Relaxed structures from a DFT study of one impact of a neutral 15 eV Ar atom on fluorinated monoclinic HfO2(-111), with 18.3 F per nm²; incident along the normal, aimed at a point 0.1 Å from the highest Hf atom, on a line that passes 0.54 Å from F 1.8 Å above the top and 0.10 Å from Hf at the top

They can include metastable forms, forms that only their symmetry keeps from distorting, and reference structures, such as a clean host or a free molecule. Many lattices were held, and may come from another functional. Learned potentials proposed many of the starting structures, and made any amorphous part.

A slab after an impact (48 F, 36 Hf and 48 O atoms), relaxed in r2SCAN with the first 45 atoms held:
132
Lattice="11.8704 0 0 -4.9449 11.0328 0 0 0 24.8" pbc="T T F"
F 9.338 1.95 2.002
F 3.736 5.632 2
F -1.868 9.308 2
F 6.496 1.331 2.55
F 0.893 5.012 2.549
F 7.156 8.689 2.55
F 2.478 2.905 2.79
F 8.741 6.584 2.793
F 3.136 10.257 2.793
F -0.059 2.375 2.91
F 6.208 6.051 2.912
F 0.603 9.726 2.913
F 7.902 3.656 3.112
F 2.297 7.333 3.113
F -3.308 11.009 3.113
F 10.588 0.273 3.436
F 4.982 3.952 3.436
F -0.624 7.63 3.437
O 4.238 0.622 3.831
Hf 9.644 2.478 3.787
O -1.368 4.301 3.831
Hf 4.039 6.155 3.787
O 4.898 7.978 3.832
Hf -1.566 9.832 3.787
Hf 6.326 0.195 4.047
Hf 0.721 3.875 4.045
Hf 6.986 7.552 4.046
Hf 3.796 2.488 4.232
Hf -1.809 6.166 4.234
Hf 4.457 9.844 4.234
F 8.348 0.873 4.5
F 2.743 4.551 4.499
F -2.862 8.229 4.502
Hf 0.484 0.349 4.714
Hf 6.749 4.027 4.713
Hf 1.144 7.705 4.713
F 1.806 2.053 4.871
O 5.873 2.157 4.941
F 8.072 5.729 4.874
O 0.267 5.835 4.941
F 2.467 9.407 4.875
O 6.533 9.512 4.942
O -0.677 2.062 5.205
O 5.588 5.74 5.205
O -0.017 9.419 5.206
O 8.456 3.183 5.413
O 2.902 6.916 5.461
O -2.7 10.587 5.467
O 3.785 2.907 6.178
O -1.764 6.662 6.197
O 4.48 10.297 6.168
O 6.601 0.157 6.444
O 1.029 3.89 6.482
O 7.255 7.511 6.468
O 0.226 0.29 6.807
O 6.479 3.977 6.805
O 0.9 7.612 6.848
O -1.477 4.116 6.947
Hf 5.506 1.959 7.059
Hf 6.18 9.334 7.083
Hf -0.13 5.625 7.161
O 4.236 0.403 7.253
Hf -0.324 2.326 7.263
Hf 5.993 6.004 7.318
O 4.885 7.793 7.313
Hf 0.401 9.658 7.315
Hf 8.499 3.498 7.435
O 9.636 1.724 7.499
O 4.028 5.364 7.525
Hf 2.945 7.156 7.51
Hf -2.654 10.808 7.516
O -1.519 9.04 7.621
Hf 8.349 0.177 7.7
Hf 2.741 3.805 7.735
Hf -2.83 7.474 7.761
O 1.668 1.879 8.105
O 7.25 1.921 8.137
O 8.059 5.547 8.057
O -3.908 9.229 8.148
O 2.493 9.258 8.055
O 1.689 5.63 8.397
O 4.453 2.853 8.635
O 5.124 10.272 8.647
O -1.151 6.499 8.748
F -0.099 3.877 8.871
O 6.043 6.205 9.39
O 0.48 9.885 9.406
O 9.025 3.706 9.508
O 2.909 0.222 9.564
O -0.567 1.702 9.557
O 3.3 7.376 9.644
O 2.414 3.599 9.921
O 8.08 0.166 9.988
F 6.481 3.653 9.985
F -4.468 10.741 9.961
Hf 1.582 1.623 10.148
O -3.232 7.294 10.094
Hf 2.287 9.194 10.13
Hf 7.756 5.383 10.16
F 0.869 7.437 10.333
F 5.631 1.243 10.431
F 6.327 8.507 10.426
Hf 10.231 0.025 10.467
Hf -1.246 3.332 10.595
Hf 4.48 3.286 10.567
Hf 2.139 5.636 10.669
F 0.034 5.122 10.817
Hf -1.178 7.017 10.764
O 4.159 5.184 10.947
Hf -0.673 10.682 11.031
Hf 4.917 7.091 11.106
O -1.663 8.945 11.051
Hf 7.509 1.92 11.238
Hf -3.728 9.14 11.207
F 4.139 9.298 11.202
F 3.325 1.85 11.449
O 9.582 1.765 11.387
F -2.231 5.336 11.382
F 0.461 2.573 11.647
F 1.196 9.715 11.739
F 8.022 3.769 11.836
F 6.687 6.016 11.758
F -2.999 10.973 11.836
F 2.866 7.144 11.948
F 6.373 10.381 12.026
F 5.709 2.865 12.147
F 1.937 4.757 12.35
F -0.53 6.968 12.564
F 7.41 0.886 12.78
F 8.059 8.23 12.825
F 4.401 0.037 12.884
F 5.222 7.635 12.891
